Relaxed structures from a DFT study of these cases:
- a 2-atom Ag cluster on Mo(110)
- a single Ag adatom on Mo(110)
- a 3-atom Ag cluster on Mo(110)
- a 4-atom Ag cluster on Mo(110)
- a 5-atom Ag cluster on Mo(110)
- a 6-atom Ag cluster on Mo(110)

They can include metastable forms and reference structures, such as a clean host or a free molecule. Learned potentials proposed many of the starting structures, and made any amorphous part.

A slab (AgMo96), relaxed in r2SCAN+rVV10 with the first 48 atoms held:
97
Lattice="10.8887 -7.6995 0 7.2591 10.266 0 0 0 25.2" pbc="T T F"
Mo 7.259 -5.133 2
Mo 9.981 -5.133 2
Mo 3.63 -2.566 2
Mo 6.352 -2.566 2
Mo 9.074 -2.566 2
Mo 11.796 -2.566 2
Mo 0 0 2
Mo 2.722 0 2
Mo 5.444 0 2
Mo 8.166 0 2
Mo 10.889 0 2
Mo 13.611 0 2
Mo 1.815 2.566 2
Mo 4.537 2.566 2
Mo 7.259 2.566 2
Mo 9.981 2.566 2
Mo 12.704 2.566 2
Mo 15.426 2.566 2
Mo 3.63 5.133 2
Mo 6.352 5.133 2
Mo 9.074 5.133 2
Mo 11.796 5.133 2
Mo 5.444 7.7 2
Mo 8.166 7.7 2
Mo 9.074 -6.416 4.223
Mo 5.444 -3.85 4.223
Mo 8.166 -3.85 4.223
Mo 10.889 -3.85 4.223
Mo 1.815 -1.283 4.223
Mo 4.537 -1.283 4.223
Mo 7.259 -1.283 4.223
Mo 9.981 -1.283 4.223
Mo 12.704 -1.283 4.223
Mo 0.907 1.283 4.223
Mo 3.63 1.283 4.223
Mo 6.352 1.283 4.223
Mo 9.074 1.283 4.223
Mo 11.796 1.283 4.223
Mo 14.518 1.283 4.223
Mo 2.722 3.85 4.223
Mo 5.444 3.85 4.223
Mo 8.166 3.85 4.223
Mo 10.889 3.85 4.223
Mo 13.611 3.85 4.223
Mo 4.537 6.416 4.223
Mo 7.259 6.416 4.223
Mo 9.981 6.416 4.223
Mo 6.352 8.983 4.223
Mo 3.639 -2.553 6.432
Mo 7.25 2.553 6.432
Mo 9.981 -5.133 6.453
Mo 6.354 -2.566 6.453
Mo 9.074 -2.567 6.455
Mo 11.796 -2.566 6.453
Mo 2.722 0.003 6.453
Mo 5.444 0 6.451
Mo 8.167 -0.003 6.453
Mo 10.889 0.003 6.455
Mo 13.612 0.001 6.456
Mo 1.814 2.567 6.455
Mo 4.534 2.566 6.453
Mo 9.984 2.564 6.454
Mo 12.696 2.572 6.458
Mo 15.425 2.565 6.456
Mo 3.632 5.134 6.455
Mo 6.349 5.135 6.454
Mo 9.074 5.133 6.454
Mo 11.799 5.131 6.454
Mo 14.516 5.132 6.455
Mo 5.451 7.695 6.458
Mo 8.164 7.702 6.454
Mo 7.259 10.263 6.455
Mo 11.791 -6.418 8.588
Mo 5.445 -3.85 8.592
Mo 8.166 -3.856 8.588
Mo 10.889 -3.85 8.585
Mo 13.611 -3.844 8.588
Mo 1.814 -1.283 8.592
Mo 4.539 -1.281 8.575
Mo 7.256 -1.282 8.588
Mo 9.987 -1.281 8.588
Mo 12.705 -1.281 8.586
Mo 3.632 1.281 8.588
Mo 6.349 1.28 8.575
Mo 9.075 1.283 8.592
Mo 11.79 1.292 8.595
Mo 14.518 1.283 8.585
Mo 8.144 3.817 8.569
Mo 16.332 3.848 8.586
Mo 5.444 3.85 8.592
Mo 10.888 3.85 8.627
Mo 13.601 3.852 8.595
Mo 4.547 6.414 8.595
Mo 7.259 6.416 8.627
Mo 10.004 6.448 8.569
Mo 6.357 8.974 8.595
Ag 9.065 5.139 10.779

A slab (AgMo96), relaxed in RPBE with the first 48 atoms held:
97
Lattice="10.9981 -7.7769 0 7.3321 10.3691 0 0 0 25.4533" pbc="T T F"
Mo 7.332 -5.185 2.02
Mo 10.081 -5.185 2.02
Mo 3.667 -2.592 2.02
Mo 6.416 -2.592 2.02
Mo 9.165 -2.592 2.02
Mo 11.915 -2.592 2.02
Mo 0 0 2.02
Mo 2.749 0 2.02
Mo 5.499 0 2.02
Mo 8.248 0 2.02
Mo 10.998 0 2.02
Mo 13.748 0 2.02
Mo 1.833 2.592 2.02
Mo 4.583 2.592 2.02
Mo 7.332 2.592 2.02
Mo 10.081 2.592 2.02
Mo 12.832 2.592 2.02
Mo 15.581 2.592 2.02
Mo 3.667 5.185 2.02
Mo 6.416 5.185 2.02
Mo 9.165 5.185 2.02
Mo 11.915 5.185 2.02
Mo 5.499 7.777 2.02
Mo 8.248 7.777 2.02
Mo 9.165 -6.481 4.265
Mo 5.499 -3.889 4.265
Mo 8.248 -3.889 4.265
Mo 10.998 -3.889 4.265
Mo 1.833 -1.296 4.265
Mo 4.583 -1.296 4.265
Mo 7.332 -1.296 4.265
Mo 10.081 -1.296 4.265
Mo 12.832 -1.296 4.265
Mo 0.916 1.296 4.265
Mo 3.667 1.296 4.265
Mo 6.416 1.296 4.265
Mo 9.165 1.296 4.265
Mo 11.915 1.296 4.265
Mo 14.664 1.296 4.265
Mo 2.749 3.889 4.265
Mo 5.499 3.889 4.265
Mo 8.248 3.889 4.265
Mo 10.998 3.889 4.265
Mo 13.748 3.889 4.265
Mo 4.583 6.48 4.265
Mo 7.332 6.48 4.265
Mo 10.081 6.48 4.265
Mo 6.416 9.073 4.265
Mo 10.081 -5.185 6.518
Mo 3.676 -2.579 6.496
Mo 6.418 -2.592 6.519
Mo 9.165 -2.593 6.521
Mo 11.915 -2.592 6.518
Mo 2.749 0.002 6.519
Mo 5.499 0 6.518
Mo 8.249 -0.003 6.519
Mo 10.999 0.003 6.52
Mo 13.749 0.001 6.521
Mo 1.833 2.593 6.521
Mo 4.58 2.592 6.519
Mo 7.322 2.578 6.496
Mo 10.083 2.59 6.52
Mo 12.823 2.598 6.524
Mo 15.58 2.591 6.521
Mo 3.668 5.186 6.52
Mo 6.413 5.185 6.52
Mo 9.165 5.185 6.52
Mo 11.917 5.184 6.52
Mo 14.662 5.183 6.52
Mo 5.507 7.771 6.524
Mo 8.247 7.779 6.52
Mo 7.332 10.367 6.52
Mo 11.91 -6.482 8.666
Mo 5.499 -3.889 8.668
Mo 8.249 -3.893 8.666
Mo 10.998 -3.888 8.663
Mo 13.748 -3.884 8.666
Mo 1.832 -1.296 8.668
Mo 4.585 -1.293 8.653
Mo 7.33 -1.295 8.665
Mo 10.086 -1.295 8.666
Mo 12.833 -1.294 8.664
Mo 3.668 1.295 8.665
Mo 6.413 1.293 8.653
Mo 9.166 1.296 8.668
Mo 11.91 1.303 8.672
Mo 14.664 1.296 8.664
Mo 5.499 3.889 8.668
Mo 8.233 3.866 8.652
Mo 10.998 3.889 8.705
Mo 13.739 3.89 8.672
Mo 16.495 3.886 8.664
Mo 4.591 6.479 8.672
Mo 7.332 6.481 8.705
Mo 10.098 6.503 8.653
Mo 6.42 9.066 8.672
Ag 9.155 5.191 10.951

A slab (AgMo96), relaxed in PBEsol with the first 48 atoms held:
97
Lattice="10.8412 -7.6659 0 7.2275 10.2212 0 0 0 25.0901" pbc="T T F"
Mo 7.227 -5.111 1.991
Mo 9.938 -5.111 1.991
Mo 3.614 -2.555 1.991
Mo 6.324 -2.555 1.991
Mo 9.034 -2.555 1.991
Mo 11.745 -2.555 1.991
Mo 0 0 1.991
Mo 2.71 0 1.991
Mo 5.42 0 1.991
Mo 8.13 0 1.991
Mo 10.841 0 1.991
Mo 13.552 0 1.991
Mo 1.807 2.555 1.991
Mo 4.517 2.555 1.991
Mo 7.227 2.555 1.991
Mo 9.937 2.555 1.991
Mo 12.649 2.555 1.991
Mo 15.359 2.555 1.991
Mo 3.614 5.111 1.991
Mo 6.324 5.111 1.991
Mo 9.035 5.111 1.991
Mo 11.745 5.111 1.991
Mo 5.42 7.666 1.991
Mo 8.13 7.666 1.991
Mo 9.034 -6.388 4.205
Mo 5.42 -3.833 4.205
Mo 8.13 -3.833 4.205
Mo 10.841 -3.833 4.205
Mo 1.807 -1.277 4.205
Mo 4.517 -1.277 4.205
Mo 7.227 -1.278 4.205
Mo 9.938 -1.278 4.205
Mo 12.649 -1.277 4.205
Mo 0.903 1.277 4.205
Mo 3.614 1.277 4.205
Mo 6.324 1.277 4.205
Mo 9.034 1.277 4.205
Mo 11.745 1.277 4.205
Mo 14.455 1.277 4.205
Mo 2.71 3.833 4.205
Mo 5.42 3.833 4.205
Mo 8.13 3.833 4.205
Mo 10.841 3.833 4.205
Mo 13.552 3.833 4.205
Mo 4.517 6.388 4.205
Mo 7.227 6.388 4.205
Mo 9.938 6.388 4.205
Mo 6.324 8.944 4.205
Mo 9.937 -5.111 6.421
Mo 6.327 -2.555 6.421
Mo 9.035 -2.556 6.423
Mo 11.745 -2.555 6.421
Mo 3.623 -2.542 6.398
Mo 2.709 0.003 6.422
Mo 5.421 0 6.42
Mo 8.132 -0.003 6.422
Mo 10.842 0.003 6.422
Mo 13.553 0.002 6.424
Mo 7.218 2.542 6.398
Mo 1.806 2.556 6.423
Mo 4.514 2.555 6.421
Mo 9.94 2.554 6.423
Mo 12.64 2.561 6.427
Mo 15.357 2.554 6.424
Mo 3.616 5.112 6.422
Mo 6.321 5.112 6.423
Mo 9.034 5.111 6.424
Mo 11.747 5.109 6.423
Mo 14.452 5.109 6.422
Mo 5.428 7.661 6.427
Mo 8.129 7.668 6.423
Mo 7.227 10.218 6.422
Mo 11.74 -6.39 8.542
Mo 5.423 -3.833 8.547
Mo 8.131 -3.838 8.541
Mo 10.841 -3.833 8.539
Mo 13.551 -3.828 8.542
Mo 1.806 -1.276 8.547
Mo 4.52 -1.274 8.529
Mo 7.226 -1.277 8.542
Mo 9.943 -1.276 8.542
Mo 12.65 -1.275 8.541
Mo 3.615 1.277 8.542
Mo 6.321 1.274 8.529
Mo 9.035 1.276 8.547
Mo 11.739 1.286 8.549
Mo 14.455 1.278 8.54
Mo 5.418 3.833 8.547
Mo 8.107 3.799 8.525
Mo 13.542 3.835 8.549
Mo 16.26 3.83 8.54
Mo 4.527 6.386 8.55
Mo 9.962 6.422 8.525
Mo 6.329 8.935 8.55
Mo 10.84 3.834 8.585
Mo 7.228 6.388 8.585
Ag 9.027 5.116 10.705

A slab (Ag2Mo96), relaxed in r2SCAN+rVV10 with the first 48 atoms held:
98
Lattice="10.8887 -7.6995 0 7.2591 10.266 0 0 0 25.2" pbc="T T F"
Mo 7.259 -5.133 2
Mo 9.981 -5.133 2
Mo 3.63 -2.566 2
Mo 6.352 -2.566 2
Mo 9.074 -2.566 2
Mo 11.796 -2.566 2
Mo 0 0 2
Mo 2.722 0 2
Mo 5.444 0 2
Mo 8.166 0 2
Mo 10.889 0 2
Mo 13.611 0 2
Mo 1.815 2.566 2
Mo 4.537 2.566 2
Mo 7.259 2.566 2
Mo 9.981 2.566 2
Mo 12.704 2.566 2
Mo 15.426 2.566 2
Mo 3.63 5.133 2
Mo 6.352 5.133 2
Mo 9.074 5.133 2
Mo 11.796 5.133 2
Mo 5.444 7.7 2
Mo 8.166 7.7 2
Mo 9.074 -6.416 4.223
Mo 5.444 -3.85 4.223
Mo 8.166 -3.85 4.223
Mo 10.889 -3.85 4.223
Mo 1.815 -1.283 4.223
Mo 4.537 -1.283 4.223
Mo 7.259 -1.283 4.223
Mo 9.981 -1.283 4.223
Mo 12.704 -1.283 4.223
Mo 0.907 1.283 4.223
Mo 3.63 1.283 4.223
Mo 6.352 1.283 4.223
Mo 9.074 1.283 4.223
Mo 11.796 1.283 4.223
Mo 14.518 1.283 4.223
Mo 2.722 3.85 4.223
Mo 5.444 3.85 4.223
Mo 8.166 3.85 4.223
Mo 10.889 3.85 4.223
Mo 13.611 3.85 4.223
Mo 4.537 6.416 4.223
Mo 7.259 6.416 4.223
Mo 9.981 6.416 4.223
Mo 6.352 8.983 4.223
Mo 9.972 -5.147 6.435
Mo 11.806 -2.553 6.435
Mo 13.618 0.01 6.435
Mo 15.419 2.557 6.435
Mo 9.074 5.133 6.45
Mo 3.631 -2.565 6.455
Mo 6.359 -2.568 6.455
Mo 9.069 -2.563 6.452
Mo 2.718 0.007 6.455
Mo 5.444 0 6.459
Mo 8.171 -0.007 6.455
Mo 10.887 0.004 6.457
Mo 1.82 2.563 6.452
Mo 4.529 2.569 6.455
Mo 7.258 2.565 6.455
Mo 9.981 2.564 6.455
Mo 12.702 2.568 6.452
Mo 3.633 5.133 6.457
Mo 6.35 5.132 6.456
Mo 11.797 5.135 6.455
Mo 14.514 5.134 6.457
Mo 5.446 7.699 6.451
Mo 8.167 7.701 6.455
Mo 7.261 10.262 6.457
Mo 10.89 -3.851 8.54
Mo 8.156 -3.85 8.624
Mo 5.449 -3.849 8.594
Mo 1.814 -1.279 8.594
Mo 4.534 -1.286 8.584
Mo 7.273 -1.294 8.596
Mo 9.978 -1.274 8.624
Mo 12.726 -1.252 8.572
Mo 15.421 -1.282 8.594
Mo 0.91 1.273 8.624
Mo 3.615 1.292 8.596
Mo 6.353 1.285 8.584
Mo 9.075 1.278 8.594
Mo 11.798 1.28 8.594
Mo 14.518 1.282 8.57
Mo 17.238 1.286 8.594
Mo 2.732 3.85 8.624
Mo 5.439 3.849 8.594
Mo 8.166 3.848 8.588
Mo 13.613 3.848 8.594
Mo 16.311 3.818 8.572
Mo 10.882 3.854 8.585
Mo 7.266 6.411 8.584
Mo 9.982 6.417 8.588
Ag 10.024 -5.051 10.798
Ag 11.736 -2.636 10.798

A slab (Ag2Mo96), relaxed in r2SCAN+rVV10 with the first 48 atoms held:
98
Lattice="10.8887 -7.6995 0 7.2591 10.266 0 0 0 25.2" pbc="T T F"
Mo 7.259 -5.133 2
Mo 9.981 -5.133 2
Mo 3.63 -2.566 2
Mo 6.352 -2.566 2
Mo 9.074 -2.566 2
Mo 11.796 -2.566 2
Mo 0 0 2
Mo 2.722 0 2
Mo 5.444 0 2
Mo 8.166 0 2
Mo 10.889 0 2
Mo 13.611 0 2
Mo 1.815 2.566 2
Mo 4.537 2.566 2
Mo 7.259 2.566 2
Mo 9.981 2.566 2
Mo 12.704 2.566 2
Mo 15.426 2.566 2
Mo 3.63 5.133 2
Mo 6.352 5.133 2
Mo 9.074 5.133 2
Mo 11.796 5.133 2
Mo 5.444 7.7 2
Mo 8.166 7.7 2
Mo 9.074 -6.416 4.223
Mo 5.444 -3.85 4.223
Mo 8.166 -3.85 4.223
Mo 10.889 -3.85 4.223
Mo 1.815 -1.283 4.223
Mo 4.537 -1.283 4.223
Mo 7.259 -1.283 4.223
Mo 9.981 -1.283 4.223
Mo 12.704 -1.283 4.223
Mo 0.907 1.283 4.223
Mo 3.63 1.283 4.223
Mo 6.352 1.283 4.223
Mo 9.074 1.283 4.223
Mo 11.796 1.283 4.223
Mo 14.518 1.283 4.223
Mo 2.722 3.85 4.223
Mo 5.444 3.85 4.223
Mo 8.166 3.85 4.223
Mo 10.889 3.85 4.223
Mo 13.611 3.85 4.223
Mo 4.537 6.416 4.223
Mo 7.259 6.416 4.223
Mo 9.981 6.416 4.223
Mo 6.352 8.983 4.223
Mo 9.986 -5.123 6.437
Mo 13.6 -0.011 6.435
Mo 1.825 2.577 6.435
Mo 5.44 7.69 6.437
Mo 7.263 -5.135 6.458
Mo 6.349 -2.57 6.456
Mo 9.073 -2.566 6.451
Mo 11.795 -2.567 6.451
Mo 0.002 -0.003 6.458
Mo 2.726 -0.003 6.452
Mo 5.443 -0.002 6.453
Mo 8.166 0 6.454
Mo 10.884 -0.001 6.454
Mo 4.542 2.568 6.453
Mo 7.26 2.566 6.454
Mo 9.983 2.568 6.453
Mo 12.7 2.569 6.452
Mo 15.425 2.569 6.458
Mo 3.63 5.134 6.451
Mo 6.353 5.132 6.451
Mo 9.076 5.137 6.456
Mo 11.802 5.131 6.458
Mo 8.163 7.702 6.458
Mo 10.882 7.701 6.458
Mo 9.094 -6.38 8.619
Mo 8.168 -3.855 8.596
Mo 10.888 -3.843 8.58
Mo 1.812 -1.279 8.632
Mo 4.526 -1.283 8.594
Mo 7.254 -1.291 8.585
Mo 9.978 -1.288 8.587
Mo 12.701 -1.286 8.578
Mo 14.484 1.248 8.562
Mo 0.941 1.316 8.561
Mo 3.633 1.275 8.594
Mo 6.351 1.279 8.584
Mo 9.075 1.287 8.585
Mo 11.791 1.29 8.595
Mo 10.898 3.848 8.594
Mo 13.612 3.844 8.631
Mo 2.723 3.851 8.577
Mo 5.447 3.855 8.587
Mo 8.17 3.855 8.586
Mo 4.536 6.408 8.58
Mo 7.257 6.421 8.596
Mo 9.976 6.422 8.592
Mo 12.707 6.409 8.592
Mo 6.331 8.944 8.619
Ag 0.057 0.009 10.809
Ag 15.358 2.563 10.809

A slab (Ag2Mo96), relaxed in RPBE with the first 48 atoms held:
98
Lattice="10.9981 -7.7769 0 7.3321 10.3691 0 0 0 25.4533" pbc="T T F"
Mo 7.332 -5.185 2.02
Mo 10.081 -5.185 2.02
Mo 3.667 -2.592 2.02
Mo 6.416 -2.592 2.02
Mo 9.165 -2.592 2.02
Mo 11.915 -2.592 2.02
Mo 0 0 2.02
Mo 2.749 0 2.02
Mo 5.499 0 2.02
Mo 8.248 0 2.02
Mo 10.998 0 2.02
Mo 13.748 0 2.02
Mo 1.833 2.592 2.02
Mo 4.583 2.592 2.02
Mo 7.332 2.592 2.02
Mo 10.081 2.592 2.02
Mo 12.832 2.592 2.02
Mo 15.581 2.592 2.02
Mo 3.667 5.185 2.02
Mo 6.416 5.185 2.02
Mo 9.165 5.185 2.02
Mo 11.915 5.185 2.02
Mo 5.499 7.777 2.02
Mo 8.248 7.777 2.02
Mo 9.165 -6.481 4.265
Mo 5.499 -3.889 4.265
Mo 8.248 -3.889 4.265
Mo 10.998 -3.889 4.265
Mo 1.833 -1.296 4.265
Mo 4.583 -1.296 4.265
Mo 7.332 -1.296 4.265
Mo 10.081 -1.296 4.265
Mo 12.832 -1.296 4.265
Mo 0.916 1.296 4.265
Mo 3.667 1.296 4.265
Mo 6.416 1.296 4.265
Mo 9.165 1.296 4.265
Mo 11.915 1.296 4.265
Mo 14.664 1.296 4.265
Mo 2.749 3.889 4.265
Mo 5.499 3.889 4.265
Mo 8.248 3.889 4.265
Mo 10.998 3.889 4.265
Mo 13.748 3.889 4.265
Mo 4.583 6.48 4.265
Mo 7.332 6.48 4.265
Mo 10.081 6.48 4.265
Mo 6.416 9.073 4.265
Mo 10.073 -5.196 6.503
Mo 3.668 -2.59 6.52
Mo 6.424 -2.595 6.522
Mo 9.16 -2.588 6.518
Mo 11.923 -2.581 6.503
Mo 2.744 0.007 6.522
Mo 5.499 0 6.523
Mo 8.255 -0.007 6.522
Mo 10.997 0.003 6.522
Mo 13.755 0.01 6.5
Mo 1.838 2.588 6.518
Mo 4.574 2.596 6.522
Mo 7.33 2.59 6.52
Mo 10.081 2.591 6.521
Mo 12.829 2.594 6.517
Mo 15.574 2.582 6.5
Mo 3.669 5.185 6.522
Mo 6.414 5.183 6.521
Mo 9.165 5.184 6.516
Mo 11.916 5.186 6.521
Mo 14.661 5.184 6.522
Mo 5.501 7.775 6.517
Mo 8.249 7.778 6.521
Mo 7.333 10.366 6.522
Mo 10.999 -3.889 8.643
Mo 14.664 1.296 8.646
Mo 5.503 -3.887 8.672
Mo 8.237 -3.889 8.698
Mo 1.833 -1.291 8.672
Mo 4.582 -1.296 8.662
Mo 7.346 -1.307 8.676
Mo 10.079 -1.286 8.698
Mo 12.854 -1.264 8.654
Mo 15.578 -1.295 8.671
Mo 0.919 1.286 8.699
Mo 3.652 1.306 8.676
Mo 6.415 1.296 8.662
Mo 9.165 1.291 8.672
Mo 11.916 1.294 8.67
Mo 17.412 1.298 8.671
Mo 2.76 3.889 8.699
Mo 5.494 3.886 8.672
Mo 8.248 3.887 8.663
Mo 10.991 3.893 8.666
Mo 13.75 3.887 8.67
Mo 16.474 3.855 8.654
Mo 7.339 6.476 8.666
Mo 10.083 6.482 8.663
Ag 10.108 -5.126 10.966
Ag 11.87 -2.64 10.968

A slab (Ag2Mo96), relaxed in PBEsol with the first 48 atoms held:
98
Lattice="10.8412 -7.6659 0 7.2275 10.2212 0 0 0 25.0901" pbc="T T F"
Mo 7.227 -5.111 1.991
Mo 9.938 -5.111 1.991
Mo 3.614 -2.555 1.991
Mo 6.324 -2.555 1.991
Mo 9.034 -2.555 1.991
Mo 11.745 -2.555 1.991
Mo 0 0 1.991
Mo 2.71 0 1.991
Mo 5.42 0 1.991
Mo 8.13 0 1.991
Mo 10.841 0 1.991
Mo 13.552 0 1.991
Mo 1.807 2.555 1.991
Mo 4.517 2.555 1.991
Mo 7.227 2.555 1.991
Mo 9.937 2.555 1.991
Mo 12.649 2.555 1.991
Mo 15.359 2.555 1.991
Mo 3.614 5.111 1.991
Mo 6.324 5.111 1.991
Mo 9.035 5.111 1.991
Mo 11.745 5.111 1.991
Mo 5.42 7.666 1.991
Mo 8.13 7.666 1.991
Mo 9.034 -6.388 4.205
Mo 5.42 -3.833 4.205
Mo 8.13 -3.833 4.205
Mo 10.841 -3.833 4.205
Mo 1.807 -1.277 4.205
Mo 4.517 -1.277 4.205
Mo 7.227 -1.278 4.205
Mo 9.938 -1.278 4.205
Mo 12.649 -1.277 4.205
Mo 0.903 1.277 4.205
Mo 3.614 1.277 4.205
Mo 6.324 1.277 4.205
Mo 9.034 1.277 4.205
Mo 11.745 1.277 4.205
Mo 14.455 1.277 4.205
Mo 2.71 3.833 4.205
Mo 5.42 3.833 4.205
Mo 8.13 3.833 4.205
Mo 10.841 3.833 4.205
Mo 13.552 3.833 4.205
Mo 4.517 6.388 4.205
Mo 7.227 6.388 4.205
Mo 9.938 6.388 4.205
Mo 6.324 8.944 4.205
Mo 9.928 -5.124 6.399
Mo 3.615 -2.553 6.422
Mo 6.331 -2.559 6.426
Mo 9.027 -2.55 6.419
Mo 11.754 -2.542 6.399
Mo 2.705 0.005 6.426
Mo 5.421 0 6.426
Mo 8.136 -0.006 6.426
Mo 10.84 0.003 6.426
Mo 13.558 0.009 6.405
Mo 15.352 2.546 6.405
Mo 1.814 2.55 6.419
Mo 4.51 2.559 6.426
Mo 7.226 2.553 6.422
Mo 9.937 2.554 6.423
Mo 12.646 2.557 6.422
Mo 3.617 5.111 6.426
Mo 6.323 5.109 6.423
Mo 9.034 5.111 6.42
Mo 11.746 5.112 6.423
Mo 14.452 5.11 6.426
Mo 5.423 7.664 6.422
Mo 8.132 7.668 6.423
Mo 7.228 10.219 6.426
Mo 5.427 -3.83 8.548
Mo 10.842 -3.833 8.49
Mo 1.808 -1.27 8.548
Mo 4.52 -1.274 8.54
Mo 12.676 -1.238 8.535
Mo 6.322 1.275 8.54
Mo 9.033 1.271 8.548
Mo 11.745 1.279 8.549
Mo 14.455 1.278 8.523
Mo 5.415 3.83 8.548
Mo 8.129 3.83 8.538
Mo 10.835 3.837 8.543
Mo 13.551 3.833 8.549
Mo 16.235 3.794 8.535
Mo 4.518 6.389 8.549
Mo 7.233 6.384 8.544
Mo 9.94 6.391 8.538
Mo 6.324 8.943 8.55
Mo 8.123 -3.837 8.578
Mo 7.241 -1.287 8.553
Mo 9.94 -1.268 8.577
Mo 0.901 1.27 8.578
Mo 3.601 1.288 8.553
Mo 2.718 3.838 8.577
Ag 9.983 -5.031 10.723
Ag 11.687 -2.625 10.722

A slab (Ag3Mo96), relaxed in r2SCAN+rVV10 with the first 48 atoms held:
99
Lattice="10.8887 -7.6995 0 7.2591 10.266 0 0 0 25.2" pbc="T T F"
Mo 7.259 -5.133 2
Mo 9.981 -5.133 2
Mo 3.63 -2.566 2
Mo 6.352 -2.566 2
Mo 9.074 -2.566 2
Mo 11.796 -2.566 2
Mo 0 0 2
Mo 2.722 0 2
Mo 5.444 0 2
Mo 8.166 0 2
Mo 10.889 0 2
Mo 13.611 0 2
Mo 1.815 2.566 2
Mo 4.537 2.566 2
Mo 7.259 2.566 2
Mo 9.981 2.566 2
Mo 12.704 2.566 2
Mo 15.426 2.566 2
Mo 3.63 5.133 2
Mo 6.352 5.133 2
Mo 9.074 5.133 2
Mo 11.796 5.133 2
Mo 5.444 7.7 2
Mo 8.166 7.7 2
Mo 9.074 -6.416 4.223
Mo 5.444 -3.85 4.223
Mo 8.166 -3.85 4.223
Mo 10.889 -3.85 4.223
Mo 1.815 -1.283 4.223
Mo 4.537 -1.283 4.223
Mo 7.259 -1.283 4.223
Mo 9.981 -1.283 4.223
Mo 12.704 -1.283 4.223
Mo 0.907 1.283 4.223
Mo 3.63 1.283 4.223
Mo 6.352 1.283 4.223
Mo 9.074 1.283 4.223
Mo 11.796 1.283 4.223
Mo 14.518 1.283 4.223
Mo 2.722 3.85 4.223
Mo 5.444 3.85 4.223
Mo 8.166 3.85 4.223
Mo 10.889 3.85 4.223
Mo 13.611 3.85 4.223
Mo 4.537 6.416 4.223
Mo 7.259 6.416 4.223
Mo 9.981 6.416 4.223
Mo 6.352 8.983 4.223
Mo 2.716 -0.012 6.436
Mo 4.546 2.576 6.436
Mo 3.634 5.14 6.447
Mo 6.36 5.14 6.439
Mo 8.162 7.689 6.439
Mo 7.254 10.26 6.447
Mo 7.261 -5.131 6.454
Mo 9.981 -5.135 6.451
Mo 12.697 -5.128 6.456
Mo 6.348 -2.561 6.46
Mo 9.074 -2.567 6.458
Mo 11.798 -2.565 6.451
Mo 5.448 -0.003 6.451
Mo 8.16 0.002 6.46
Mo 10.888 -0.003 6.454
Mo 13.611 0.003 6.455
Mo 7.263 2.566 6.455
Mo 9.982 2.565 6.455
Mo 12.703 2.567 6.453
Mo 15.423 2.566 6.455
Mo 9.078 5.13 6.452
Mo 11.798 5.133 6.455
Mo 5.444 7.7 6.452
Mo 10.891 7.696 6.455
Mo 9.079 -6.409 8.598
Mo 11.766 -6.441 8.613
Mo 8.175 -3.853 8.593
Mo 5.446 -3.841 8.593
Mo 10.883 -3.845 8.619
Mo 13.624 -3.813 8.613
Mo 4.531 -1.285 8.63
Mo 7.245 -1.273 8.596
Mo 9.987 -1.291 8.593
Mo 12.699 -1.29 8.598
Mo 3.661 1.261 8.559
Mo 6.352 1.289 8.63
Mo 9.066 1.28 8.592
Mo 11.794 1.28 8.585
Mo 14.517 1.285 8.588
Mo 8.167 3.844 8.595
Mo 10.892 3.847 8.585
Mo 5.477 3.878 8.575
Mo 13.613 3.852 8.585
Mo 4.54 6.418 8.586
Mo 7.259 6.416 8.571
Mo 9.988 6.418 8.595
Mo 9.058 8.941 8.575
Mo 6.351 8.98 8.585
Ag 2.642 0.143 10.82
Ag 4.375 2.593 10.82
Ag 12.396 -4.915 10.863
